Relaxed point defects in CaTi2O5 (P21)

Each is one defect in a periodic cell, named by the atoms that it adds and removes. Nearby atoms may have rearranged, and its site needn't be the most stable one. Unless it was free, the lattice is the bulk crystal's, which may come from another functional.

O in place of one Ti atom (Ca32O161Ti63, charge -6), loosely relaxed in r2SCAN:
256
Lattice="-10.8544 0 -0.0244 -5.4272 10.7613 -0.0122 -0.0335 0 -24.6205" pbc="T T T"
Ti -9.539 0.087 -24.632
Ti -4.113 0.086 -24.614
Ti -12.259 2.76 -24.639
Ti -6.823 2.764 -24.627
Ti -9.539 5.462 -24.633
Ti -4.114 5.471 -24.609
Ti -12.251 8.139 -24.628
Ti -6.82 8.142 -24.624
O -10.656 3.891 -24.365
O -5.226 3.898 -24.367
O -7.943 4.353 -24.352
O -2.519 4.374 -24.379
O -10.657 9.271 -24.368
O -5.232 9.268 -24.368
O -13.361 9.727 -24.399
O -7.949 9.739 -24.353
O -9.65 0.492 -22.838
O -4.268 0.51 -22.771
O -6.87 2.378 -22.777
O -1.529 2.375 -22.806
O -9.666 5.894 -22.784
O -4.277 5.904 -22.783
O -12.32 7.71 -22.797
O -6.914 7.741 -22.773
Ca -6.611 0.045 -22.709
Ca -1.15 0.056 -22.687
Ca -9.307 2.817 -22.692
Ca -3.9 2.836 -22.687
Ca -12.001 5.399 -22.73
Ca -6.6 5.403 -22.679
Ca -14.736 8.22 -22.717
Ca -9.309 8.224 -22.701
O -2.604 4.36 -21.276
O -13.434 9.689 -21.311
O -8.015 4.339 -21.18
O -8.014 9.757 -21.187
O -10.708 3.925 -21.133
O -5.302 3.912 -21.103
O -10.709 9.276 -21.123
O -5.306 9.29 -21.11
Ti -9.451 0.084 -20.792
Ti -4.075 0.117 -20.797
Ti -6.756 2.738 -20.781
Ti -12.225 2.779 -20.8
Ti -9.476 5.507 -20.819
Ti -4.02 5.5 -20.799
Ti -12.224 8.142 -20.802
Ti -6.778 8.12 -20.8
O -11.184 1.191 -20.702
O -8.462 1.705 -20.739
O -3.085 1.713 -20.658
O -13.942 7.117 -20.683
O -8.507 7.114 -20.684
O -5.791 1.148 -20.507
O -11.195 6.557 -20.5
O -5.784 6.554 -20.521
O -12.459 3.177 -19.055
O -14.669 10.495 -19.055
Ca -9.476 2.844 -18.971
O -3.887 5.147 -18.978
O -9.306 5.16 -18.963
O -6.994 8.527 -18.973
O -12.389 8.551 -18.996
Ca -1.495 0.087 -18.94
O -6.955 3.071 -18.928
O -9.369 10.582 -18.937
Ca -9.56 8.177 -18.813
Ca -3.925 2.816 -18.671
Ca -12.282 5.398 -18.656
Ca -6.85 5.453 -18.724
Ca -14.923 8.259 -18.723
Ca -6.953 0.098 -18.628
O -10.882 1.456 -18.034
O -13.603 6.867 -17.36
O -8.183 6.873 -17.358
O -2.694 1.396 -17.269
O -8.241 1.555 -17.267
O -5.442 4.134 -17.201
O -10.887 6.814 -17.246
O -5.464 6.872 -17.228
O -10.876 9.551 -17.189
O -10.809 4.071 -17.144
O -5.526 9.619 -17.15
Ti -9.581 5.483 -17.022
Ti -4.12 5.456 -16.992
Ti -12.273 8.19 -17.007
Ti -6.798 8.184 -17.025
Ti -4.077 0.076 -16.941
Ti -6.883 2.809 -16.94
Ti -9.842 0.388 -16.797
O -5.468 1.465 -16.756
Ti -11.961 2.508 -16.801
O -2.722 4.201 -16.679
O -13.578 9.539 -16.697
O -8.072 4.267 -16.596
O -8.226 9.48 -16.581
O -10.886 1.473 -15.762
O -9.549 5.625 -15.068
O -4.216 5.644 -15.096
O -12.115 8.071 -15.112
O -6.775 8.106 -15.062
O -4.05 0.198 -14.967
O -6.859 2.776 -14.981
O -9.276 0.102 -14.896
O -1.669 2.83 -14.88
Ti -2.727 4.149 -14.705
Ti -13.582 9.6 -14.729
Ti -5.442 1.49 -14.624
Ti -8.183 4.194 -14.628
Ti -8.13 9.556 -14.625
Ti -10.862 6.858 -14.466
Ti -5.453 6.888 -14.466
O -6.677 0.063 -14.224
O -4.241 2.934 -14.236
O -9.503 3.013 -14.236
O -12.246 5.519 -14.235
O -6.809 5.531 -14.185
O -14.918 8.21 -14.249
O -9.51 8.213 -14.196
O -6.816 10.731 -14.212
O -5.464 1.505 -12.661
O -8.157 4.221 -12.577
O -2.809 4.221 -12.609
O -10.913 6.88 -12.62
O -5.451 6.907 -12.612
O -13.551 9.557 -12.624
O -8.206 9.568 -12.571
Ti -9.602 2.754 -12.452
Ti -1.329 0.266 -12.421
O -10.897 1.515 -12.393
Ti -6.838 0.17 -12.292
Ti -4.104 2.845 -12.301
Ti -12.334 5.511 -12.304
Ti -6.897 5.502 -12.252
Ti -14.896 8.274 -12.319
Ti -9.467 8.286 -12.261
O -8.165 1.505 -11.934
O -2.761 1.519 -11.922
O -10.897 4.207 -11.925
O -5.472 4.207 -11.855
O -13.609 6.893 -11.925
O -8.176 6.894 -11.876
O -10.884 9.585 -11.86
O -5.461 9.589 -11.898
O -6.787 0.215 -10.285
O -9.536 2.845 -10.298
O -4.134 2.811 -10.318
O -12.222 5.587 -10.313
O -14.986 8.2 -10.339
O -9.566 8.193 -10.278
O -1.387 0.197 -10.232
O -6.785 5.588 -10.247
Ti -10.877 4.216 -10.073
Ti -2.748 1.535 -9.957
Ti -8.236 1.582 -9.967
Ti -5.466 4.224 -9.975
Ti -13.635 6.938 -9.956
Ti -10.916 9.632 -9.98
Ti -5.514 9.644 -10.043
Ti -8.203 6.936 -9.913
O -9.488 0.068 -9.592
O -4.05 0.084 -9.582
O -12.227 2.924 -9.597
O -6.817 2.908 -9.59
O -9.485 5.451 -9.574
O -4.039 5.455 -9.577
O -12.258 8.293 -9.599
O -6.813 8.293 -9.573
O -8.289 1.621 -7.989
O -2.861 1.631 -7.983
O -13.719 7.007 -7.991
O -8.29 7.004 -7.964
O -5.277 4.018 -7.699
O -10.706 9.406 -7.715
Ti -9.362 0.042 -7.629
Ti -3.93 0.063 -7.615
O -10.976 1.297 -7.608
O -5.553 1.297 -7.597
Ti -12.078 2.693 -7.639
Ti -6.666 2.684 -7.637
O -10.703 4.018 -7.59
Ti -9.373 5.419 -7.612
Ti -3.938 5.43 -7.607
O -10.978 6.678 -7.608
O -5.555 6.674 -7.595
Ti -12.084 8.069 -7.642
Ti -6.646 8.076 -7.62
O -5.273 9.399 -7.6
O -13.411 9.658 -7.261
O -7.989 4.277 -7.245
O -2.57 4.278 -7.23
O -7.996 9.664 -7.246
Ca -14.725 8.165 -5.854
Ca -9.307 8.168 -5.855
Ca -9.307 2.778 -5.849
Ca -3.884 2.779 -5.835
Ca -11.982 5.446 -5.76
Ca -6.568 0.079 -5.743
Ca -1.122 0.065 -5.739
O -9.488 0.46 -5.736
O -4.09 0.452 -5.724
O -6.926 2.416 -5.724
O -1.523 2.396 -5.711
Ca -6.572 5.457 -5.745
O -9.495 5.849 -5.725
O -4.091 5.836 -5.725
O -12.348 7.792 -5.737
O -6.942 7.789 -5.716
O -10.602 3.89 -4.221
O -5.175 3.89 -4.203
O -10.599 9.268 -4.215
O -5.175 9.272 -4.207
O -7.869 4.387 -4.088
O -2.447 4.386 -4.086
O -13.292 9.764 -4.105
O -7.87 9.772 -4.091
Ti -9.518 0.048 -3.829
Ti -4.093 0.049 -3.813
Ti -6.837 2.786 -3.814
Ti -1.411 2.783 -3.806
Ti -9.521 5.43 -3.826
Ti -4.094 5.429 -3.815
Ti -12.257 8.165 -3.825
Ti -6.838 8.165 -3.813
O -11.072 1.203 -3.574
O -5.647 1.201 -3.554
O -11.071 6.576 -3.565
O -5.648 6.588 -3.557
O -13.79 7.058 -3.551
O -8.361 1.678 -3.53
O -2.942 1.675 -3.515
O -8.362 7.055 -3.517
O -12.088 3.207 -1.975
O -9.402 5.031 -1.952
O -3.991 5.049 -1.951
O -12.077 8.572 -1.965
O -14.831 10.417 -1.984
O -9.415 10.414 -1.955
Ca -7.021 0.116 -1.93
Ca -1.603 0.128 -1.924
Ca -9.751 2.713 -1.935
Ca -4.321 2.726 -1.922
O -6.655 3.208 -1.949
Ca -12.46 5.508 -1.943
Ca -7.022 5.508 -1.932
Ca -9.744 8.097 -1.926
Ca -4.321 8.099 -1.923
O -6.666 8.589 -1.948
O -11.072 1.219 -0.406
O -5.644 1.214 -0.377
O -2.936 1.646 -0.379
O -8.345 1.653 -0.382
O -11.064 6.586 -0.394
O -5.647 6.604 -0.386
O -13.785 7.036 -0.388
O -8.354 7.029 -0.371

O in place of one Ti atom (Ca32O161Ti63, charge +1, atomic moments summing to 0.9 μB), loosely relaxed in r2SCAN:
256
Lattice="-10.8544 0 -0.0244 -5.4272 10.7613 -0.0122 -0.0335 0 -24.6205" pbc="T T T"
O -13.415 9.706 -24.354
O -10.696 3.911 -24.341
O -5.273 3.907 -24.286
O -7.981 4.311 -24.325
O -2.56 4.332 -24.305
O -10.697 9.273 -24.316
O -5.268 9.291 -24.318
O -7.985 9.712 -24.306
Ca -9.361 2.795 -22.764
Ca -12.028 5.417 -22.758
Ca -6.648 5.444 -22.778
Ca -12.059 10.707 -22.758
Ca -1.19 0.025 -22.71
O -9.658 0.455 -22.718
O -4.287 0.47 -22.694
O -6.905 2.296 -22.739
O -1.465 2.363 -22.722
Ca -3.889 2.775 -22.747
O -9.66 5.878 -22.748
O -4.258 5.902 -22.725
O -12.389 7.76 -22.73
O -6.88 7.774 -22.702
Ca -14.781 8.232 -22.747
Ca -9.325 8.192 -22.721
O -7.982 4.344 -21.169
O -10.689 3.886 -21.095
O -5.283 3.898 -21.096
O -2.569 4.342 -21.138
O -13.415 9.711 -21.051
O -7.973 9.73 -21.066
Ti -6.789 2.739 -20.971
O -10.716 9.292 -21.046
O -5.256 9.278 -20.99
Ti -9.507 0.148 -20.852
Ti -12.263 2.762 -20.856
Ti -9.502 5.463 -20.852
Ti -4.099 5.478 -20.94
Ti -4.076 0.075 -20.826
Ti -12.261 8.074 -20.844
Ti -6.796 8.093 -20.82
O -8.44 1.676 -20.622
O -3.008 1.664 -20.637
O -11.165 6.563 -20.558
O -8.444 7.064 -20.593
O -11.142 1.205 -20.482
O -13.885 6.997 -20.541
O -5.705 6.552 -20.448
O -5.718 1.301 -20.341
Ca -9.809 2.82 -18.973
O -7.389 3.32 -18.99
Ca -4.265 8.219 -18.956
Ca -1.551 0.004 -18.892
O -12.301 3.116 -18.936
O -3.956 5.003 -18.858
O -9.495 5.212 -18.941
Ca -9.716 8.161 -18.918
O -12.245 8.41 -18.913
O -6.806 8.405 -18.87
O -14.784 10.629 -18.852
O -9.405 10.571 -18.902
Ca -12.356 10.705 -18.929
Ca -4.107 2.562 -18.823
Ca -12.257 5.475 -18.765
Ca -7.093 5.607 -18.793
O -5.107 4.491 -18.078
O -7 2.437 -17.994
O -8.068 1.802 -17.509
O -13.744 6.96 -17.391
O -2.669 1.435 -17.346
O -8.362 6.98 -17.341
O -10.866 4.091 -17.11
O -10.838 9.499 -17.09
Ti -1.437 2.755 -16.956
Ti -12.231 8.226 -16.972
O -5.4 9.379 -17.046
Ti -15.119 10.677 -16.977
Ti -4.112 0.058 -16.919
Ti -9.604 5.404 -16.934
O -11.022 6.79 -16.882
Ti -6.976 8.1 -16.945
O -10.822 1.46 -16.832
Ti -4.024 5.639 -16.847
O -5.248 1.517 -16.677
O -5.595 6.723 -16.741
O -13.479 9.704 -16.658
O -2.74 4.186 -16.605
O -8.05 4.408 -16.61
O -8.044 9.628 -16.594
O -9.468 0.21 -15.012
O -12.246 2.769 -15.018
O -9.579 5.603 -15.002
O -4.064 5.58 -14.978
O -6.85 8.141 -14.977
O -12.279 8.17 -15.027
O -4.025 0.145 -14.944
Ti -5.472 1.6 -14.805
O -6.807 2.818 -14.809
Ti -8.026 4.152 -14.789
Ti -10.786 1.528 -14.623
Ti -2.685 4.156 -14.609
Ti -10.853 6.879 -14.588
Ti -5.474 6.937 -14.577
Ti -13.518 9.616 -14.65
Ti -8.142 9.639 -14.603
O -6.738 0.141 -14.287
O -9.518 2.906 -14.31
O -4.09 2.877 -14.279
O -12.23 5.511 -14.273
O -6.762 5.52 -14.253
O -14.958 8.281 -14.309
O -9.537 8.266 -14.266
O -1.294 0.12 -14.242
O -10.835 1.527 -12.717
O -5.403 1.489 -12.672
O -2.728 4.186 -12.651
O -10.881 6.891 -12.694
O -5.454 6.921 -12.679
O -13.565 9.6 -12.697
O -8.179 4.246 -12.646
O -8.141 9.593 -12.639
Ti -6.761 0.226 -12.323
Ti -1.345 0.19 -12.291
Ti -4.1 2.792 -12.319
Ti -9.455 2.911 -12.334
Ti -12.273 5.542 -12.307
Ti -6.856 5.55 -12.313
Ti -14.913 8.261 -12.346
Ti -9.5 8.253 -12.319
O -8.129 1.539 -11.958
O -13.595 6.895 -11.962
O -2.696 1.521 -11.935
O -10.881 4.207 -11.913
O -5.444 4.205 -11.921
O -8.161 6.911 -11.944
O -10.873 9.583 -11.91
O -5.42 9.603 -11.898
O -9.532 2.829 -10.364
O -14.971 8.2 -10.37
O -6.759 0.221 -10.328
O -1.326 0.213 -10.306
O -4.114 2.81 -10.348
O -12.212 5.584 -10.335
O -6.778 5.59 -10.329
O -9.553 8.196 -10.347
Ti -8.173 1.544 -9.978
Ti -2.745 1.543 -9.956
Ti -10.881 4.222 -10.015
Ti -5.456 4.228 -10.05
Ti -13.614 6.93 -9.973
Ti -8.186 6.928 -9.965
Ti -10.888 9.608 -10.004
Ti -5.451 9.605 -9.975
O -9.45 0.096 -9.635
O -4.03 0.084 -9.612
O -12.229 2.905 -9.622
O -6.789 2.917 -9.601
O -9.473 5.468 -9.615
O -4.053 5.455 -9.593
O -12.244 8.285 -9.633
O -6.813 8.284 -9.623
O -8.243 1.6 -8.017
O -2.817 1.593 -7.996
O -13.674 6.974 -8.025
O -8.241 6.972 -8.005
O -10.743 4.076 -7.76
O -10.751 9.461 -7.787
O -5.319 9.466 -7.811
Ti -9.369 0.068 -7.664
Ti -12.1 2.715 -7.662
O -5.317 4.078 -7.656
Ti -12.104 8.089 -7.666
Ti -6.677 8.093 -7.659
Ti -3.948 0.052 -7.644
O -10.916 1.374 -7.558
Ti -6.667 2.72 -7.65
Ti -9.377 5.434 -7.646
Ti -3.954 5.426 -7.633
O -10.921 6.756 -7.564
O -5.49 1.374 -7.542
O -5.486 6.765 -7.545
O -8.026 4.254 -7.266
O -2.589 4.26 -7.258
O -13.454 9.641 -7.292
O -8.021 9.636 -7.273
Ca -9.363 2.764 -5.879
Ca -3.927 2.755 -5.879
Ca -9.348 8.146 -5.863
Ca -14.775 8.156 -5.887
Ca -6.61 0.072 -5.757
Ca -12.043 5.467 -5.761
Ca -6.609 5.461 -5.762
Ca -1.192 0.088 -5.736
O -9.483 0.413 -5.736
O -4.052 0.409 -5.72
O -6.974 2.418 -5.719
O -1.521 2.442 -5.71
O -9.483 5.805 -5.731
O -4.028 5.828 -5.714
O -12.374 7.83 -5.737
O -6.938 7.832 -5.724
O -10.6 3.882 -4.18
O -5.176 3.888 -4.201
O -10.599 9.262 -4.179
O -5.169 9.262 -4.168
O -13.29 9.768 -4.051
O -7.861 4.387 -4.042
O -2.437 4.387 -4.023
O -7.861 9.769 -4.037
Ti -9.526 0.047 -3.861
Ti -6.85 2.771 -3.859
Ti -9.528 5.422 -3.851
Ti -4.1 5.423 -3.86
Ti -4.1 0.037 -3.842
Ti -1.423 2.774 -3.826
Ti -12.277 8.152 -3.848
Ti -6.844 8.159 -3.842
O -11.06 1.207 -3.571
O -5.63 1.212 -3.556
O -11.061 6.588 -3.571
O -5.63 6.591 -3.552
O -8.348 1.658 -3.501
O -2.92 1.651 -3.508
O -13.771 7.035 -3.518
O -8.346 7.043 -3.523
Ca -7.02 0.114 -1.96
Ca -9.755 2.714 -1.958
Ca -4.308 2.685 -1.952
Ca -12.443 5.495 -1.967
Ca -7.025 5.515 -1.96
Ca -9.744 8.079 -1.95
Ca -4.322 8.085 -1.95
Ca -1.596 0.13 -1.936
O -12.108 3.171 -1.924
O -6.651 3.195 -1.916
O -4.011 5.027 -1.911
O -9.423 5.057 -1.923
O -12.09 8.561 -1.925
O -6.672 8.567 -1.907
O -14.861 10.423 -1.935
O -9.428 10.423 -1.912
O -11.083 1.209 -0.321
O -5.66 1.206 -0.329
O -8.374 1.649 -0.325
O -2.952 1.642 -0.288
O -11.093 6.586 -0.325
O -5.665 6.587 -0.313
O -13.804 7.016 -0.348
O -8.363 7.028 -0.305
Ti -9.537 0.049 -0.067
Ti -6.819 2.762 -0.091
Ti -4.115 5.414 -0.068
Ti -12.26 8.125 -0.068
Ti -6.819 8.154 -0.05
Ti -4.119 0.04 -0.027
Ti -1.396 2.76 -0.023
Ti -9.531 5.435 -0.034

O in place of one Ti atom (Ca32O161Ti63, charge -1, atomic moments summing to 0.9 μB), loosely relaxed in r2SCAN:
256
Lattice="-10.8544 0 -0.0244 -5.4272 10.7613 -0.0122 -0.0335 0 -24.6205" pbc="T T T"
Ti -12.256 2.75 -24.635
Ti -4.118 5.451 -24.622
O -10.679 3.894 -24.346
O -5.254 3.893 -24.324
O -7.969 4.336 -24.339
O -2.544 4.333 -24.33
O -10.68 9.273 -24.344
O -5.254 9.274 -24.324
O -13.396 9.705 -24.345
O -7.966 9.715 -24.344
O -4.234 0.479 -22.751
Ca -12.023 5.392 -22.751
Ca -6.602 0.037 -22.744
Ca -1.186 0.027 -22.708
O -9.661 0.488 -22.744
O -1.489 2.348 -22.743
O -6.943 2.359 -22.748
Ca -9.331 2.814 -22.724
Ca -3.889 2.804 -22.719
Ca -6.613 5.409 -22.72
O -9.663 5.864 -22.737
O -4.261 5.89 -22.744
O -12.328 7.719 -22.748
O -6.933 7.736 -22.739
Ca -14.741 8.198 -22.746
Ca -9.324 8.192 -22.734
O -2.581 4.331 -21.195
O -13.397 9.721 -21.187
O -10.705 3.894 -21.122
O -5.275 3.895 -21.118
O -7.981 4.33 -21.122
O -10.698 9.25 -21.114
O -5.278 9.269 -21.115
O -8.002 9.721 -21.144
Ti -9.508 0.087 -20.864
Ti -12.248 8.118 -20.859
Ti -4.1 0.091 -20.845
Ti -12.253 2.771 -20.808
Ti -6.804 2.758 -20.846
Ti -9.518 5.478 -20.827
Ti -4.068 5.474 -20.832
Ti -6.826 8.128 -20.825
O -5.736 1.175 -20.578
O -8.443 1.65 -20.571
O -3.026 1.651 -20.606
O -13.893 7.069 -20.631
O -8.469 7.056 -20.591
O -11.137 1.192 -20.507
O -11.165 6.567 -20.454
O -5.745 6.576 -20.477
O -12.357 3.15 -18.98
O -3.95 5.121 -18.954
O -14.754 10.376 -18.961
Ca -6.993 0.12 -18.93
Ca -1.658 0.128 -18.886
Ca -9.786 2.733 -18.928
Ca -4.22 2.792 -18.893
O -6.744 3.044 -18.927
O -9.392 5.07 -18.94
Ca -9.76 8.15 -18.912
Ca -4.363 8.079 -18.913
O -12.273 8.548 -18.932
O -6.864 8.564 -18.94
O -9.493 10.531 -18.928
Ca -12.431 5.438 -18.754
Ca -6.995 5.421 -18.821
O -11.041 1.305 -17.448
O -8.271 1.537 -17.43
O -2.908 1.554 -17.366
O -8.344 6.935 -17.419
O -13.758 6.997 -17.405
Ti -9.719 0.003 -17.154
O -5.624 6.726 -17.201
O -10.818 3.985 -17.074
O -5.376 4.02 -17.065
O -11.05 6.724 -17.066
Ti -12.377 8.136 -17.08
Ti -6.964 8.084 -17.058
Ti -6.941 2.72 -17.025
Ti -9.686 5.375 -17.048
Ti -4.253 5.405 -17.012
O -10.836 9.425 -17.029
O -5.362 9.375 -16.997
Ti -9.636 10.753 -16.985
Ti -1.48 2.645 -16.913
O -5.57 1.369 -16.729
O -8.056 4.273 -16.669
O -2.633 4.313 -16.675
O -8.075 9.655 -16.649
O -13.55 9.697 -16.461
O -9.923 1.994 -15.203
O -9.491 5.575 -15.07
O -4.11 5.713 -15.09
O -6.827 8.097 -15.083
O -4.043 0.211 -14.98
O -9.573 0.726 -15.049
O -6.863 2.786 -15.023
O -1.576 2.772 -15.049
O -12.204 8.073 -15.019
Ti -5.394 1.518 -14.683
Ti -2.657 4.176 -14.738
Ti -7.969 4.304 -14.716
Ti -8.053 9.626 -14.677
Ti -13.323 9.428 -14.627
Ti -10.766 6.829 -14.533
Ti -5.357 6.996 -14.545
O -4.176 2.947 -14.3
O -12.177 5.49 -14.273
O -6.706 5.539 -14.289
O -9.518 8.257 -14.282
O -14.963 8.421 -14.278
O -1.293 0.032 -14.244
O -6.756 0.135 -14.235
O -9.416 2.842 -14.234
O -8.192 4.254 -12.759
O -5.415 1.513 -12.71
O -2.748 4.223 -12.671
O -10.847 6.866 -12.693
O -5.42 6.936 -12.698
O -8.161 9.605 -12.653
O -13.544 9.607 -12.631
O -10.817 1.547 -12.45
Ti -1.277 0.267 -12.428
Ti -6.782 0.232 -12.259
Ti -4.042 2.848 -12.343
Ti -12.278 5.53 -12.311
Ti -6.882 5.553 -12.297
Ti -14.904 8.315 -12.269
Ti -9.459 8.338 -12.339
Ti -9.585 2.801 -12.185
O -2.707 1.529 -11.959
O -13.583 6.913 -11.955
O -8.144 6.929 -11.956
O -8.095 1.571 -11.89
O -10.874 4.232 -11.871
O -5.457 4.213 -11.934
O -10.872 9.601 -11.897
O -5.443 9.614 -11.874
O -4.117 2.819 -10.373
O -6.798 5.582 -10.357
O -9.547 8.209 -10.353
O -6.749 0.226 -10.279
O -1.362 0.211 -10.252
O -9.511 2.861 -10.281
O -12.233 5.589 -10.314
O -14.984 8.209 -10.347
Ti -5.441 4.211 -10.073
Ti -2.732 1.526 -9.975
Ti -13.627 6.935 -9.958
Ti -8.194 6.942 -9.964
Ti -10.871 9.594 -9.964
Ti -5.513 9.661 -9.964
Ti -8.154 1.543 -9.913
Ti -10.907 4.261 -9.945
O -9.45 0.102 -9.608
O -4.035 0.096 -9.611
O -12.242 2.907 -9.629
O -6.768 2.932 -9.56
O -4.073 5.445 -9.571
O -9.47 5.499 -9.614
O -12.257 8.282 -9.632
O -6.811 8.283 -9.61
O -8.244 1.607 -7.977
O -2.83 1.61 -7.995
O -13.691 6.989 -8.015
O -8.256 6.991 -8.001
O -10.737 4.076 -7.819
O -10.731 9.44 -7.83
O -5.313 9.457 -7.764
Ti -12.101 2.703 -7.655
Ti -12.102 8.08 -7.655
Ti -9.365 0.058 -7.633
Ti -3.935 0.064 -7.631
O -5.509 1.34 -7.552
O -10.922 1.366 -7.573
Ti -6.641 2.718 -7.6
O -5.287 4.054 -7.55
Ti -9.362 5.445 -7.629
Ti -3.945 5.422 -7.595
O -10.945 6.732 -7.587
O -5.509 6.729 -7.569
Ti -6.662 8.081 -7.638
O -13.435 9.648 -7.267
O -8.015 9.646 -7.261
O -8.02 4.267 -7.249
O -2.563 4.273 -7.242
Ca -9.336 2.762 -5.84
Ca -3.893 2.765 -5.821
Ca -14.747 8.165 -5.842
Ca -9.314 8.156 -5.822
Ca -6.591 0.081 -5.732
Ca -1.163 0.086 -5.726
O -9.498 0.418 -5.725
O -4.07 0.412 -5.723
O -6.965 2.413 -5.703
O -1.498 2.44 -5.711
Ca -12.025 5.476 -5.738
Ca -6.568 5.457 -5.739
O -9.514 5.81 -5.735
O -4.029 5.846 -5.706
O -12.349 7.831 -5.734
O -6.924 7.822 -5.723
O -10.597 3.884 -4.182
O -5.175 3.895 -4.186
O -10.596 9.265 -4.176
O -5.17 9.264 -4.163
O -7.865 4.39 -4.058
O -13.291 9.768 -4.062
O -7.864 9.767 -4.057
O -2.438 4.385 -4.037
Ti -9.522 0.049 -3.828
Ti -4.093 0.047 -3.821
Ti -12.261 2.783 -3.824
Ti -6.841 2.78 -3.816
Ti -9.521 5.425 -3.831
Ti -4.092 5.428 -3.815
Ti -12.261 8.161 -3.826
Ti -6.83 8.162 -3.818
O -11.065 1.2 -3.564
O -5.637 1.21 -3.553
O -11.067 6.583 -3.561
O -5.637 6.587 -3.552
O -8.361 1.666 -3.509
O -2.93 1.666 -3.525
O -13.775 7.051 -3.528
O -8.359 7.051 -3.542
Ca -7.013 0.123 -1.938
Ca -1.59 0.12 -1.924
Ca -9.745 2.717 -1.93
Ca -4.307 2.714 -1.928
O -12.094 3.177 -1.937
O -6.663 3.188 -1.921
O -9.416 5.049 -1.93
O -3.997 5.049 -1.917
Ca -12.444 5.494 -1.94
Ca -7.014 5.504 -1.937
Ca -9.731 8.091 -1.941
Ca -4.314 8.084 -1.922
O -12.084 8.567 -1.928
O -6.671 8.561 -1.921
O -14.844 10.414 -1.936
O -9.42 10.424 -1.934
O -11.079 1.199 -0.345
O -5.657 1.207 -0.329
O -8.367 1.637 -0.34
O -2.942 1.64 -0.332
O -11.081 6.581 -0.338
O -5.659 6.589 -0.335
O -13.791 7.021 -0.345
O -8.369 7.023 -0.333
Ti -9.513 0.067 -0.036
Ti -4.079 0.067 -0.018
Ti -6.795 2.761 -0.022
Ti -9.507 5.451 -0.024
Ti -12.219 8.141 -0.039
Ti -6.793 8.139 -0.015
